Relaxed structures from a DFT study of the Pt-rich antiphase boundary on (1 1 1) with displacement vector 1/2[1 0 0] in fluorite PtAl2

They can include metastable forms and reference structures, such as a clean host or a free molecule. Learned potentials proposed many of the starting structures, and made any amorphous part.

The faulted cell (Al22Pt12), relaxed in r2SCAN:
{"group": "P-1", "cell": {"a": 4.176, "b": 4.176, "c": 37.909, "alpha": 90.0, "beta": 86.91, "gamma": 60.0}, "sites": [["Al", "2i", 0.042, 0.4782, 0.9323], ["Al", "2i", 0.0449, 0.9769, 0.4323], ["Al", "2i", 0.1336, 0.4326, 0.7985], ["Al", "2i", 0.1354, 0.9324, 0.2985], ["Al", "2i", 0.2266, 0.3872, 0.659], ["Al", "2i", 0.2287, 0.8867, 0.159], ["Al", "2i", 0.3181, 0.3416, 0.5226], ["Al", "2i", 0.3212, 0.8402, 0.0227], ["Al", "2i", 0.407, 0.7952, 0.8872], ["Al", "2i", 0.4094, 0.2945, 0.3871], ["Al", "2i", 0.4991, 0.7501, 0.75], ["Pt", "2i", 0.0886, 0.4545, 0.8649], ["Pt", "2i", 0.0907, 0.9539, 0.365], ["Pt", "2i", 0.1813, 0.4091, 0.7265], ["Pt", "2i", 0.183, 0.909, 0.2266], ["Pt", "2i", 0.36, 0.819, 0.9552], ["Pt", "2i", 0.3632, 0.3176, 0.4551]]}
